Relaxed structures from a DFT study of an adlayer of CO on Mo(110)

They can include metastable forms and reference structures, such as a clean host or a free molecule. Learned potentials proposed many of the starting structures, and made any amorphous part.

A slab (C6Mo64O6), relaxed in rev-vdW-DF2 with the first 32 atoms held:
76
Lattice="10.9074 0 0 -3.6358 10.2836 0 0 0 22.5" pbc="T T F"
Mo 0 0 6
Mo 2.727 0 6
Mo 5.454 0 6
Mo 8.181 0 6
Mo -0.909 2.571 6
Mo 1.818 2.571 6
Mo 4.545 2.571 6
Mo 7.272 2.571 6
Mo -1.818 5.142 6
Mo 0.909 5.142 6
Mo 3.636 5.142 6
Mo 6.363 5.142 6
Mo -2.727 7.713 6
Mo 0 7.713 6
Mo 2.727 7.713 6
Mo 5.454 7.713 6
Mo 0.909 1.285 8.226
Mo 3.636 1.285 8.226
Mo 6.363 1.285 8.226
Mo 9.089 1.285 8.226
Mo 0 3.856 8.226
Mo 2.727 3.856 8.226
Mo 5.454 3.856 8.226
Mo 8.181 3.856 8.226
Mo -0.909 6.427 8.226
Mo 1.818 6.427 8.226
Mo 4.545 6.427 8.226
Mo 7.272 6.427 8.226
Mo -1.818 8.998 8.226
Mo 0.909 8.998 8.226
Mo 3.636 8.998 8.226
Mo 6.363 8.998 8.226
Mo 8.184 0.013 10.444
Mo 1.806 2.542 10.437
Mo -0.909 2.59 10.436
Mo 9.07 5.12 10.422
Mo 0.004 7.739 10.445
Mo 2.704 7.677 10.411
Mo 5.442 7.726 10.448
Mo 4.573 2.591 10.455
Mo 7.28 2.563 10.454
Mo 0.889 5.143 10.494
Mo 3.641 5.142 10.457
Mo 6.362 5.154 10.502
Mo -2.719 7.704 10.507
Mo -3.631 10.272 10.507
Mo -0.897 10.275 10.47
Mo 1.823 10.279 10.465
Mo 0.887 1.375 12.583
Mo 9.079 1.351 12.642
Mo 5.547 3.847 12.643
Mo 8.266 3.838 12.649
Mo 0.038 3.854 12.617
Mo 1.834 6.427 12.616
Mo 7.227 6.517 12.597
Mo 3.635 8.931 12.593
Mo 0.964 8.96 12.63
Mo 3.623 1.229 12.69
Mo 2.721 3.868 12.652
Mo 4.515 6.447 12.658
Mo -1.813 9.04 12.699
Mo 6.409 9.046 12.695
Mo 6.38 1.302 12.762
Mo -0.895 6.443 12.817
C 4.625 10.022 13.926
C 3.874 4.723 13.999
C 2.547 0.344 14.107
C 8.883 5.438 14.113
C 0.187 7.461 14.188
O 9.387 0.072 14.476
C 5.608 1.917 14.529
O 4.938 5.188 14.519
O 8.222 4.775 14.901
O -1.778 9.945 14.868
O 0.652 8.003 15.156
O 5.313 2.208 15.619

A slab (C8Mo64O8), relaxed in rev-vdW-DF2 with the first 32 atoms held:
80
Lattice="10.9074 0 0 -3.6358 10.2836 0 0 0 22.5" pbc="T T F"
Mo 0 0 6
Mo 2.727 0 6
Mo 5.454 0 6
Mo 8.181 0 6
Mo -0.909 2.571 6
Mo 1.818 2.571 6
Mo 4.545 2.571 6
Mo 7.272 2.571 6
Mo -1.818 5.142 6
Mo 0.909 5.142 6
Mo 3.636 5.142 6
Mo 6.363 5.142 6
Mo -2.727 7.713 6
Mo 0 7.713 6
Mo 2.727 7.713 6
Mo 5.454 7.713 6
Mo 0.909 1.285 8.226
Mo 3.636 1.285 8.226
Mo 6.363 1.285 8.226
Mo 9.089 1.285 8.226
Mo 0 3.856 8.226
Mo 2.727 3.856 8.226
Mo 5.454 3.856 8.226
Mo 8.181 3.856 8.226
Mo -0.909 6.427 8.226
Mo 1.818 6.427 8.226
Mo 4.545 6.427 8.226
Mo 7.272 6.427 8.226
Mo -1.818 8.998 8.226
Mo 0.909 8.998 8.226
Mo 3.636 8.998 8.226
Mo 6.363 8.998 8.226
Mo -0.885 2.592 10.438
Mo 4.569 2.592 10.437
Mo 3.611 5.12 10.438
Mo 9.065 5.12 10.438
Mo 0.024 7.734 10.438
Mo 5.478 7.734 10.438
Mo -0.933 10.262 10.437
Mo 4.521 10.262 10.438
Mo 5.441 0.017 10.495
Mo 10.895 0.017 10.495
Mo 1.83 2.553 10.494
Mo 7.284 2.553 10.494
Mo 0.896 5.159 10.494
Mo 6.35 5.159 10.494
Mo -2.715 7.695 10.494
Mo 2.739 7.695 10.494
Mo 0.909 1.284 12.626
Mo 6.363 1.285 12.626
Mo 0.019 3.833 12.621
Mo 5.472 3.833 12.621
Mo 2.709 3.878 12.621
Mo 8.162 3.878 12.621
Mo 1.818 6.426 12.627
Mo 7.272 6.426 12.626
Mo -1.836 9.02 12.621
Mo 0.928 8.975 12.622
Mo 3.618 9.02 12.621
Mo 6.381 8.975 12.621
Mo 3.636 1.285 12.768
Mo 9.09 1.285 12.769
Mo -0.909 6.427 12.768
Mo 4.545 6.428 12.768
C 2.585 0.312 14.224
C 8.038 0.31 14.224
C -0.764 2.257 14.225
C 4.689 2.256 14.226
C 3.492 5.455 14.224
C 8.946 5.455 14.224
C 0.146 7.395 14.226
C 5.6 7.396 14.226
O -0.35 2.69 15.255
O 5.1 2.685 15.258
O 3.083 5.024 15.257
O 8.537 5.023 15.256
O 0.556 7.823 15.259
O 6.01 7.825 15.258
O -1.461 10.162 15.256
O 3.989 10.158 15.253

A slab (C8Mo64O8), relaxed in rev-vdW-DF2 with the first 32 atoms held:
80
Lattice="10.9074 0 0 -3.6358 10.2836 0 0 0 22.5" pbc="T T F"
Mo 0 0 6
Mo 2.727 0 6
Mo 5.454 0 6
Mo 8.181 0 6
Mo -0.909 2.571 6
Mo 1.818 2.571 6
Mo 4.545 2.571 6
Mo 7.272 2.571 6
Mo -1.818 5.142 6
Mo 0.909 5.142 6
Mo 3.636 5.142 6
Mo 6.363 5.142 6
Mo -2.727 7.713 6
Mo 0 7.713 6
Mo 2.727 7.713 6
Mo 5.454 7.713 6
Mo 0.909 1.285 8.226
Mo 3.636 1.285 8.226
Mo 6.363 1.285 8.226
Mo 9.089 1.285 8.226
Mo 0 3.856 8.226
Mo 2.727 3.856 8.226
Mo 5.454 3.856 8.226
Mo 8.181 3.856 8.226
Mo -0.909 6.427 8.226
Mo 1.818 6.427 8.226
Mo 4.545 6.427 8.226
Mo 7.272 6.427 8.226
Mo -1.818 8.998 8.226
Mo 0.909 8.998 8.226
Mo 3.636 8.998 8.226
Mo 6.363 8.998 8.226
Mo 2.739 0.03 10.438
Mo 9.988 2.543 10.433
Mo 7.281 2.6 10.437
Mo 0.931 5.163 10.442
Mo 8.173 7.683 10.425
Mo 5.46 7.752 10.443
Mo 1.813 10.252 10.446
Mo 8.166 0.017 10.477
Mo 1.793 2.58 10.483
Mo 4.554 2.577 10.501
Mo -1.797 5.133 10.495
Mo 3.637 5.139 10.469
Mo 6.345 5.142 10.478
Mo -0.025 7.72 10.498
Mo 2.727 7.708 10.462
Mo -3.607 10.273 10.493
Mo 0.895 1.276 12.623
Mo 3.603 1.292 12.619
Mo 9.114 1.281 12.611
Mo 5.475 3.831 12.622
Mo 8.156 3.851 12.62
Mo -0.906 6.43 12.628
Mo 7.271 6.43 12.604
Mo 1.784 6.457 12.624
Mo 0.943 8.979 12.621
Mo 6.351 8.999 12.605
Mo 2.744 3.831 12.674
Mo 4.502 6.37 12.696
Mo 3.67 8.977 12.709
Mo 6.369 1.28 12.769
Mo 0.005 3.86 12.769
Mo -1.824 8.992 12.787
C 3.984 5.066 14.121
C 2.393 0.04 14.215
C -0.559 2.54 14.217
C 6.935 2.578 14.234
C 0.583 5.183 14.205
C -2.495 7.681 14.185
C 2.124 10.279 14.256
C 4.657 8.401 14.399
O 3.549 4.211 14.888
O 8.038 7.058 15.14
O 2.658 0.626 15.22
O 10.086 1.987 15.24
O 0.9 5.742 15.213
O 7.21 3.119 15.259
O 1.805 9.851 15.317
O 5.068 8.259 15.487

A slab (C8Mo64O8), relaxed in rev-vdW-DF2 with the first 32 atoms held:
80
Lattice="10.9074 0 0 -3.6358 10.2836 0 0 0 22.5" pbc="T T F"
Mo 0 0 6
Mo 2.727 0 6
Mo 5.454 0 6
Mo 8.181 0 6
Mo -0.909 2.571 6
Mo 1.818 2.571 6
Mo 4.545 2.571 6
Mo 7.272 2.571 6
Mo -1.818 5.142 6
Mo 0.909 5.142 6
Mo 3.636 5.142 6
Mo 6.363 5.142 6
Mo -2.727 7.713 6
Mo 0 7.713 6
Mo 2.727 7.713 6
Mo 5.454 7.713 6
Mo 0.909 1.285 8.226
Mo 3.636 1.285 8.226
Mo 6.363 1.285 8.226
Mo 9.089 1.285 8.226
Mo 0 3.856 8.226
Mo 2.727 3.856 8.226
Mo 5.454 3.856 8.226
Mo 8.181 3.856 8.226
Mo -0.909 6.427 8.226
Mo 1.818 6.427 8.226
Mo 4.545 6.427 8.226
Mo 7.272 6.427 8.226
Mo -1.818 8.998 8.226
Mo 0.909 8.998 8.226
Mo 3.636 8.998 8.226
Mo 6.363 8.998 8.226
Mo 7.272 2.553 10.442
Mo 9.976 2.587 10.428
Mo 9.069 5.125 10.435
Mo 0.006 7.742 10.435
Mo 2.716 7.678 10.425
Mo 2.739 -0.001 10.464
Mo 8.181 0.009 10.453
Mo 1.794 2.544 10.45
Mo 4.573 2.59 10.461
Mo 3.638 5.143 10.457
Mo 6.357 5.139 10.473
Mo 0.897 5.171 10.487
Mo -2.695 7.718 10.482
Mo 5.464 7.716 10.463
Mo -3.633 10.275 10.497
Mo 1.821 10.274 10.456
Mo 0.899 1.325 12.57
Mo 9.061 1.344 12.632
Mo 5.481 3.835 12.602
Mo 1.812 6.448 12.602
Mo 0.952 8.972 12.621
Mo 3.633 8.973 12.601
Mo 3.624 1.24 12.698
Mo 6.364 1.287 12.747
Mo 0.014 3.837 12.69
Mo 8.172 3.834 12.656
Mo 2.764 3.924 12.685
Mo 4.562 6.427 12.672
Mo 7.255 6.501 12.703
Mo -1.782 9.03 12.679
Mo 6.421 9.072 12.684
Mo -0.904 6.422 12.832
C 4.657 9.986 13.964
C 2.551 0.35 14.129
C 3.519 5.067 14.126
C -1.841 5.236 14.152
C 0.139 7.497 14.189
O 9.372 0.127 14.512
C 5.632 2.057 14.471
C 0.733 3.194 14.469
C 6.665 7.183 14.521
O 8.525 4.475 14.943
O 4.006 5.889 14.896
O -1.732 9.963 14.921
O 0.63 8.032 15.147
O 5.362 2.457 15.535
O 0.986 2.894 15.567
O 6.455 7.487 15.623

A slab (C10Mo64O10), relaxed in rev-vdW-DF2 with the first 32 atoms held:
84
Lattice="10.9074 0 0 -3.6358 10.2836 0 0 0 22.5" pbc="T T F"
Mo 0 0 6
Mo 2.727 0 6
Mo 5.454 0 6
Mo 8.181 0 6
Mo -0.909 2.571 6
Mo 1.818 2.571 6
Mo 4.545 2.571 6
Mo 7.272 2.571 6
Mo -1.818 5.142 6
Mo 0.909 5.142 6
Mo 3.636 5.142 6
Mo 6.363 5.142 6
Mo -2.727 7.713 6
Mo 0 7.713 6
Mo 2.727 7.713 6
Mo 5.454 7.713 6
Mo 0.909 1.285 8.226
Mo 3.636 1.285 8.226
Mo 6.363 1.285 8.226
Mo 9.089 1.285 8.226
Mo 0 3.856 8.226
Mo 2.727 3.856 8.226
Mo 5.454 3.856 8.226
Mo 8.181 3.856 8.226
Mo -0.909 6.427 8.226
Mo 1.818 6.427 8.226
Mo 4.545 6.427 8.226
Mo 7.272 6.427 8.226
Mo -1.818 8.998 8.226
Mo 0.909 8.998 8.226
Mo 3.636 8.998 8.226
Mo 6.363 8.998 8.226
Mo -0.002 0.004 10.439
Mo 1.816 2.567 10.407
Mo 3.637 5.144 10.407
Mo 5.449 7.712 10.439
Mo 2.719 0.028 10.469
Mo -0.879 2.572 10.462
Mo 4.552 2.566 10.486
Mo 7.298 2.57 10.466
Mo 0.902 5.147 10.486
Mo 6.333 5.14 10.469
Mo 9.063 5.144 10.467
Mo -0.009 7.738 10.468
Mo 2.736 7.684 10.462
Mo 8.169 7.721 10.453
Mo 1.829 10.261 10.467
Mo 4.556 10.277 10.457
Mo 3.622 1.294 12.627
Mo 8.192 3.847 12.592
Mo 0.013 3.853 12.626
Mo 2.733 3.861 12.629
Mo 5.444 3.868 12.627
Mo 1.83 6.42 12.628
Mo 0.926 8.992 12.592
Mo 0.921 1.312 12.682
Mo 6.363 1.288 12.686
Mo 9.116 1.301 12.709
Mo -0.913 6.433 12.684
Mo 4.53 6.417 12.682
Mo 7.237 6.41 12.703
Mo -1.809 9.042 12.703
Mo 3.634 8.969 12.708
Mo 6.365 9.005 12.684
C 5.401 1.935 14.34
C 0.026 5.772 14.346
C 8.434 1.902 14.526
C 7.886 5.646 14.464
C -0.854 8.715 14.459
C 2.875 9.387 14.546
C 6.869 8.703 14.645
C 0.74 1.413 14.72
C 2.758 3.899 14.667
C 4.532 6.547 14.726
O 5.057 2.158 15.441
O 0.362 5.534 15.446
O 8.224 2.163 15.641
O 8.081 5.302 15.563
O -0.449 8.651 15.553
O 2.572 9.495 15.664
O 2.765 3.918 15.82
O 7.049 8.594 15.783
O 0.669 1.467 15.87
O 4.529 6.595 15.879

A slab (C10Mo64O10), relaxed in rev-vdW-DF2 with the first 32 atoms held:
84
Lattice="10.9074 0 0 -3.6358 10.2836 0 0 0 22.5" pbc="T T F"
Mo 0 0 6
Mo 2.727 0 6
Mo 5.454 0 6
Mo 8.181 0 6
Mo -0.909 2.571 6
Mo 1.818 2.571 6
Mo 4.545 2.571 6
Mo 7.272 2.571 6
Mo -1.818 5.142 6
Mo 0.909 5.142 6
Mo 3.636 5.142 6
Mo 6.363 5.142 6
Mo -2.727 7.713 6
Mo 0 7.713 6
Mo 2.727 7.713 6
Mo 5.454 7.713 6
Mo 0.909 1.285 8.226
Mo 3.636 1.285 8.226
Mo 6.363 1.285 8.226
Mo 9.089 1.285 8.226
Mo 0 3.856 8.226
Mo 2.727 3.856 8.226
Mo 5.454 3.856 8.226
Mo 8.181 3.856 8.226
Mo -0.909 6.427 8.226
Mo 1.818 6.427 8.226
Mo 4.545 6.427 8.226
Mo 7.272 6.427 8.226
Mo -1.818 8.998 8.226
Mo 0.909 8.998 8.226
Mo 3.636 8.998 8.226
Mo 6.363 8.998 8.226
Mo 8.189 0.011 10.442
Mo 1.807 2.563 10.421
Mo 3.631 5.149 10.433
Mo 9.072 5.122 10.416
Mo 0.019 7.732 10.422
Mo 5.437 7.72 10.44
Mo 2.704 0.015 10.485
Mo 10.895 0.012 10.453
Mo -0.874 2.58 10.466
Mo 4.552 2.563 10.488
Mo 7.284 2.558 10.46
Mo 6.343 5.146 10.478
Mo 0.899 5.162 10.505
Mo -2.72 7.702 10.508
Mo 2.732 7.697 10.46
Mo 1.834 10.269 10.46
Mo 3.632 1.285 12.624
Mo 5.449 3.847 12.622
Mo -0.005 3.857 12.617
Mo 2.733 3.891 12.635
Mo 8.197 3.87 12.595
Mo 1.822 6.42 12.627
Mo 7.256 6.435 12.609
Mo -1.827 8.992 12.618
Mo 0.906 8.978 12.607
Mo 9.056 1.247 12.715
Mo 6.347 1.286 12.719
Mo 4.537 6.419 12.687
Mo 3.611 8.959 12.665
Mo 6.348 9.002 12.695
Mo 0.907 1.306 12.789
Mo -0.915 6.417 12.789
C -1.854 5.3 14.194
C 0.054 7.5 14.21
C 2.022 0.543 14.329
C 5.314 1.948 14.344
C -0.004 2.136 14.423
C 5.372 5.696 14.392
C 2.385 4.52 14.545
C 7.139 8.429 14.477
C 8.195 1.26 14.568
C 3.787 8.41 14.626
O 8.596 4.714 15.134
O 0.487 8.004 15.204
O 2.413 0.254 15.4
O 4.917 2.222 15.414
O -0.196 2.529 15.51
O 5.705 5.404 15.476
O 2.208 4.833 15.649
O 7.484 8.178 15.562
O 7.958 1.265 15.705
O 3.837 8.206 15.764

A slab (C10Mo64O10), relaxed in rev-vdW-DF2 with the first 32 atoms held:
84
Lattice="10.9074 0 0 -3.6358 10.2836 0 0 0 22.5" pbc="T T F"
Mo 0 0 6
Mo 2.727 0 6
Mo 5.454 0 6
Mo 8.181 0 6
Mo -0.909 2.571 6
Mo 1.818 2.571 6
Mo 4.545 2.571 6
Mo 7.272 2.571 6
Mo -1.818 5.142 6
Mo 0.909 5.142 6
Mo 3.636 5.142 6
Mo 6.363 5.142 6
Mo -2.727 7.713 6
Mo 0 7.713 6
Mo 2.727 7.713 6
Mo 5.454 7.713 6
Mo 0.909 1.285 8.226
Mo 3.636 1.285 8.226
Mo 6.363 1.285 8.226
Mo 9.089 1.285 8.226
Mo 0 3.856 8.226
Mo 2.727 3.856 8.226
Mo 5.454 3.856 8.226
Mo 8.181 3.856 8.226
Mo -0.909 6.427 8.226
Mo 1.818 6.427 8.226
Mo 4.545 6.427 8.226
Mo 7.272 6.427 8.226
Mo -1.818 8.998 8.226
Mo 0.909 8.998 8.226
Mo 3.636 8.998 8.226
Mo 6.363 8.998 8.226
Mo 10.896 0.015 10.44
Mo 1.81 2.563 10.42
Mo 9.07 5.12 10.413
Mo 3.622 5.158 10.434
Mo 0.03 7.726 10.439
Mo 5.43 7.729 10.445
Mo 2.708 0.017 10.483
Mo 8.182 0 10.458
Mo -0.878 2.566 10.46
Mo 4.554 2.565 10.487
Mo 7.291 2.559 10.457
Mo 0.878 5.128 10.463
Mo 6.339 5.153 10.48
Mo -2.721 7.702 10.504
Mo 2.742 7.698 10.476
Mo 1.836 10.263 10.466
Mo 3.64 1.276 12.618
Mo 0.023 3.879 12.617
Mo 2.714 3.881 12.621
Mo 5.459 3.858 12.629
Mo 8.199 3.872 12.579
Mo 7.27 6.436 12.608
Mo -1.82 9.009 12.619
Mo 0.888 9.005 12.598
Mo 6.355 1.301 12.701
Mo 9.067 1.255 12.725
Mo 4.567 6.392 12.696
Mo 1.869 6.465 12.737
Mo 3.659 9.001 12.698
Mo 6.341 8.991 12.678
Mo 0.905 1.305 12.771
Mo -0.905 6.423 12.769
C 2.805 7.547 14.139
C -1.804 5.284 14.192
C -0.244 7.6 14.295
C 1.996 0.614 14.354
C 5.356 1.931 14.355
C -0.09 2.114 14.385
C 5.398 5.746 14.431
C 7.02 8.49 14.53
C 8.189 1.14 14.564
C 2.591 4.073 14.661
O 3.216 8.416 14.911
O 8.688 4.764 15.184
O 2.373 0.388 15.442
O 4.986 2.185 15.439
O -0.018 8.072 15.354
O -0.26 2.491 15.484
O 5.743 5.471 15.513
O 7.337 8.262 15.625
O 7.947 1.077 15.699
O 2.521 4.148 15.809

A slab (C12Mo64O12), relaxed in rev-vdW-DF2 with the first 32 atoms held:
88
Lattice="10.9074 0 0 -3.6358 10.2836 0 0 0 22.5" pbc="T T F"
Mo 0 0 6
Mo 2.727 0 6
Mo 5.454 0 6
Mo 8.181 0 6
Mo -0.909 2.571 6
Mo 1.818 2.571 6
Mo 4.545 2.571 6
Mo 7.272 2.571 6
Mo -1.818 5.142 6
Mo 0.909 5.142 6
Mo 3.636 5.142 6
Mo 6.363 5.142 6
Mo -2.727 7.713 6
Mo 0 7.713 6
Mo 2.727 7.713 6
Mo 5.454 7.713 6
Mo 0.909 1.285 8.226
Mo 3.636 1.285 8.226
Mo 6.363 1.285 8.226
Mo 9.089 1.285 8.226
Mo 0 3.856 8.226
Mo 2.727 3.856 8.226
Mo 5.454 3.856 8.226
Mo 8.181 3.856 8.226
Mo -0.909 6.427 8.226
Mo 1.818 6.427 8.226
Mo 4.545 6.427 8.226
Mo 7.272 6.427 8.226
Mo -1.818 8.998 8.226
Mo 0.909 8.998 8.226
Mo 3.636 8.998 8.226
Mo 6.363 8.998 8.226
Mo 4.541 2.565 10.443
Mo 9.995 2.565 10.443
Mo 0.904 5.137 10.443
Mo 3.627 5.13 10.421
Mo 6.358 5.137 10.443
Mo 9.08 5.13 10.421
Mo 2.723 7.707 10.443
Mo 8.177 7.707 10.443
Mo -0.914 10.279 10.443
Mo 1.809 10.272 10.421
Mo 4.54 10.279 10.443
Mo 7.263 10.272 10.421
Mo 1.815 2.568 10.481
Mo 7.269 2.568 10.481
Mo -0.003 7.71 10.481
Mo 5.451 7.71 10.481
Mo 3.692 1.268 12.664
Mo 9.146 1.268 12.664
Mo 0.96 1.36 12.695
Mo 6.414 1.36 12.695
Mo -0.037 3.905 12.665
Mo 2.756 3.9 12.711
Mo 5.417 3.905 12.665
Mo 8.21 3.9 12.711
Mo 1.874 6.41 12.664
Mo 7.328 6.41 12.664
Mo -0.858 6.502 12.695
Mo 4.596 6.502 12.695
Mo -1.855 9.047 12.665
Mo 0.939 9.042 12.711
Mo 3.599 9.047 12.665
Mo 6.392 9.042 12.711
C 1.756 2.493 14.129
C 7.209 2.494 14.129
C -0.062 7.636 14.129
C 5.391 7.635 14.129
C 4.301 1.093 14.603
C 9.754 1.092 14.604
C -0.414 4.427 14.6
C 5.038 4.425 14.601
C 2.482 6.233 14.604
C 7.937 6.234 14.604
C -2.233 9.568 14.6
C 3.222 9.569 14.6
O 2.307 3.272 14.904
O 7.761 3.273 14.904
O 0.489 8.415 14.904
O 5.943 8.414 14.904
O 4.467 1.08 15.746
O 9.919 1.078 15.747
O -0.486 4.58 15.743
O 4.966 4.578 15.743
O 2.647 6.219 15.747
O 8.103 6.221 15.746
O -2.305 9.721 15.743
O 3.151 9.723 15.743

A slab (C12Mo64O12), relaxed in rev-vdW-DF2 with the first 32 atoms held:
88
Lattice="10.9074 0 0 -3.6358 10.2836 0 0 0 22.5" pbc="T T F"
Mo 0 0 6
Mo 2.727 0 6
Mo 5.454 0 6
Mo 8.181 0 6
Mo -0.909 2.571 6
Mo 1.818 2.571 6
Mo 4.545 2.571 6
Mo 7.272 2.571 6
Mo -1.818 5.142 6
Mo 0.909 5.142 6
Mo 3.636 5.142 6
Mo 6.363 5.142 6
Mo -2.727 7.713 6
Mo 0 7.713 6
Mo 2.727 7.713 6
Mo 5.454 7.713 6
Mo 0.909 1.285 8.226
Mo 3.636 1.285 8.226
Mo 6.363 1.285 8.226
Mo 9.089 1.285 8.226
Mo 0 3.856 8.226
Mo 2.727 3.856 8.226
Mo 5.454 3.856 8.226
Mo 8.181 3.856 8.226
Mo -0.909 6.427 8.226
Mo 1.818 6.427 8.226
Mo 4.545 6.427 8.226
Mo 7.272 6.427 8.226
Mo -1.818 8.998 8.226
Mo 0.909 8.998 8.226
Mo 3.636 8.998 8.226
Mo 6.363 8.998 8.226
Mo 2.715 0.007 10.418
Mo 4.533 2.578 10.418
Mo 6.351 5.149 10.418
Mo 8.169 7.72 10.418
Mo -0.89 2.555 10.458
Mo 1.82 2.567 10.457
Mo 7.271 2.569 10.488
Mo 0.928 5.126 10.458
Mo 3.638 5.138 10.457
Mo 9.089 5.14 10.488
Mo -0.001 7.711 10.488
Mo 2.745 7.697 10.458
Mo 5.456 7.709 10.457
Mo -3.633 10.28 10.457
Mo 1.817 10.282 10.488
Mo 4.563 10.268 10.458
Mo 6.333 1.298 12.625
Mo 8.151 3.869 12.625
Mo -0.939 6.44 12.625
Mo 0.879 9.011 12.625
Mo 0.924 1.266 12.71
Mo 3.631 1.274 12.66
Mo 9.094 1.276 12.684
Mo 0.004 3.847 12.684
Mo 2.742 3.837 12.71
Mo 5.449 3.845 12.66
Mo 1.822 6.418 12.684
Mo 4.56 6.407 12.71
Mo 7.267 6.416 12.66
Mo -1.822 8.987 12.66
Mo 3.64 8.988 12.684
Mo 6.378 8.978 12.71
C 8.139 1.941 14.339
C -0.95 4.512 14.338
C 0.867 7.083 14.339
C 2.686 9.654 14.339
C 0.233 1.729 14.57
C 2.051 4.299 14.57
C 3.868 6.871 14.57
C 5.686 9.442 14.57
C 3.399 1.373 14.693
C 5.214 3.946 14.693
C 7.033 6.516 14.693
C -2.057 9.088 14.693
O 7.765 2.201 15.42
O -1.325 4.772 15.42
O 0.493 7.342 15.42
O 2.312 9.913 15.42
O 0.039 1.859 15.708
O 1.857 4.429 15.708
O 3.674 7.001 15.708
O 5.492 9.572 15.708
O 3.317 1.404 15.843
O 5.131 3.978 15.843
O 6.95 6.548 15.843
O -2.14 9.12 15.843

A slab (C12Mo64O12), relaxed in rev-vdW-DF2 with the first 32 atoms held:
88
Lattice="10.9074 0 0 -3.6358 10.2836 0 0 0 22.5" pbc="T T F"
Mo 0 0 6
Mo 2.727 0 6
Mo 5.454 0 6
Mo 8.181 0 6
Mo -0.909 2.571 6
Mo 1.818 2.571 6
Mo 4.545 2.571 6
Mo 7.272 2.571 6
Mo -1.818 5.142 6
Mo 0.909 5.142 6
Mo 3.636 5.142 6
Mo 6.363 5.142 6
Mo -2.727 7.713 6
Mo 0 7.713 6
Mo 2.727 7.713 6
Mo 5.454 7.713 6
Mo 0.909 1.285 8.226
Mo 3.636 1.285 8.226
Mo 6.363 1.285 8.226
Mo 9.089 1.285 8.226
Mo 0 3.856 8.226
Mo 2.727 3.856 8.226
Mo 5.454 3.856 8.226
Mo 8.181 3.856 8.226
Mo -0.909 6.427 8.226
Mo 1.818 6.427 8.226
Mo 4.545 6.427 8.226
Mo 7.272 6.427 8.226
Mo -1.818 8.998 8.226
Mo 0.909 8.998 8.226
Mo 3.636 8.998 8.226
Mo 6.363 8.998 8.226
Mo 5.442 0.008 10.418
Mo 7.26 2.579 10.418
Mo 9.078 5.15 10.418
Mo -0.012 7.721 10.418
Mo 1.837 2.555 10.458
Mo 4.547 2.567 10.458
Mo 9.998 2.57 10.488
Mo 0.908 5.141 10.488
Mo 3.654 5.126 10.458
Mo 6.365 5.138 10.458
Mo -2.724 7.709 10.458
Mo 2.726 7.711 10.488
Mo 5.472 7.697 10.458
Mo -3.617 10.268 10.458
Mo -0.906 10.28 10.458
Mo 4.544 10.282 10.488
Mo 9.06 1.299 12.625
Mo -0.029 3.87 12.625
Mo 1.788 6.441 12.625
Mo 3.606 9.012 12.625
Mo 0.914 1.276 12.684
Mo 3.652 1.266 12.71
Mo 6.359 1.275 12.66
Mo 2.732 3.847 12.684
Mo 5.47 3.837 12.71
Mo 8.177 3.846 12.66
Mo -0.913 6.417 12.66
Mo 4.55 6.418 12.684
Mo 7.288 6.408 12.71
Mo -1.802 8.979 12.71
Mo 0.905 8.988 12.66
Mo 6.367 8.989 12.684
C -0.041 1.943 14.338
C 1.777 4.514 14.338
C 3.595 7.085 14.338
C 5.413 9.656 14.338
C 2.961 1.732 14.57
C 4.779 4.303 14.57
C 6.597 6.873 14.57
C -2.493 9.444 14.57
C 6.125 1.378 14.693
C 7.944 3.948 14.693
C -1.146 6.519 14.693
C 0.672 9.09 14.693
O -0.414 2.203 15.42
O 1.403 4.774 15.42
O 3.221 7.345 15.42
O 5.039 9.916 15.42
O 2.767 1.862 15.708
O 4.585 4.433 15.708
O 6.403 7.004 15.708
O -2.687 9.575 15.708
O 6.044 1.41 15.843
O 7.862 3.981 15.843
O -1.227 6.552 15.843
O 0.591 9.123 15.843

A slab (C12Mo64O12), relaxed in rev-vdW-DF2 with the first 32 atoms held:
88
Lattice="10.9074 0 0 -3.6358 10.2836 0 0 0 22.5" pbc="T T F"
Mo 0 0 6
Mo 2.727 0 6
Mo 5.454 0 6
Mo 8.181 0 6
Mo -0.909 2.571 6
Mo 1.818 2.571 6
Mo 4.545 2.571 6
Mo 7.272 2.571 6
Mo -1.818 5.142 6
Mo 0.909 5.142 6
Mo 3.636 5.142 6
Mo 6.363 5.142 6
Mo -2.727 7.713 6
Mo 0 7.713 6
Mo 2.727 7.713 6
Mo 5.454 7.713 6
Mo 0.909 1.285 8.226
Mo 3.636 1.285 8.226
Mo 6.363 1.285 8.226
Mo 9.089 1.285 8.226
Mo 0 3.856 8.226
Mo 2.727 3.856 8.226
Mo 5.454 3.856 8.226
Mo 8.181 3.856 8.226
Mo -0.909 6.427 8.226
Mo 1.818 6.427 8.226
Mo 4.545 6.427 8.226
Mo 7.272 6.427 8.226
Mo -1.818 8.998 8.226
Mo 0.909 8.998 8.226
Mo 3.636 8.998 8.226
Mo 6.363 8.998 8.226
Mo 2.715 0.008 10.417
Mo 7.246 2.542 10.438
Mo 4.529 2.579 10.416
Mo 6.362 5.144 10.439
Mo 8.168 7.715 10.434
Mo 0.004 -0.001 10.459
Mo -0.887 2.58 10.479
Mo 1.831 2.564 10.453
Mo 0.916 5.122 10.475
Mo 3.642 5.141 10.459
Mo 9.075 5.157 10.466
Mo -0.002 7.709 10.481
Mo 2.747 7.699 10.455
Mo 5.469 7.705 10.469
Mo 1.812 10.274 10.485
Mo 4.569 10.271 10.453
Mo 6.347 1.325 12.606
Mo 0.023 3.864 12.614
Mo -0.913 6.453 12.635
Mo 0.893 9.033 12.622
Mo 0.927 1.287 12.704
Mo 3.649 1.297 12.658
Mo 9.086 1.308 12.687
Mo 2.749 3.85 12.698
Mo 5.472 3.862 12.656
Mo 8.22 3.913 12.674
Mo 1.819 6.421 12.689
Mo 4.571 6.419 12.716
Mo 7.293 6.447 12.727
Mo -1.802 9.018 12.662
Mo 3.647 8.998 12.678
Mo 6.385 9.001 12.708
C 9.013 4.877 14.285
C 0.857 7.129 14.324
C 2.689 9.683 14.323
C 8.127 1.981 14.351
C 0.198 1.877 14.506
C 2.024 4.38 14.524
C 3.828 6.921 14.543
C 5.683 9.578 14.53
C 3.45 1.527 14.682
C 5.355 4.071 14.693
C 6.837 6.884 14.665
C -2.008 9.248 14.687
O -1.523 5.17 15.369
O 0.512 7.434 15.403
O 2.314 9.954 15.401
O 7.77 2.153 15.454
O -0.02 2.122 15.623
O 1.758 4.515 15.648
O 3.623 7.063 15.68
O 5.49 9.732 15.667
O 3.38 1.61 15.831
O 5.317 4.145 15.842
O 6.736 6.985 15.812
O -2.085 9.332 15.835
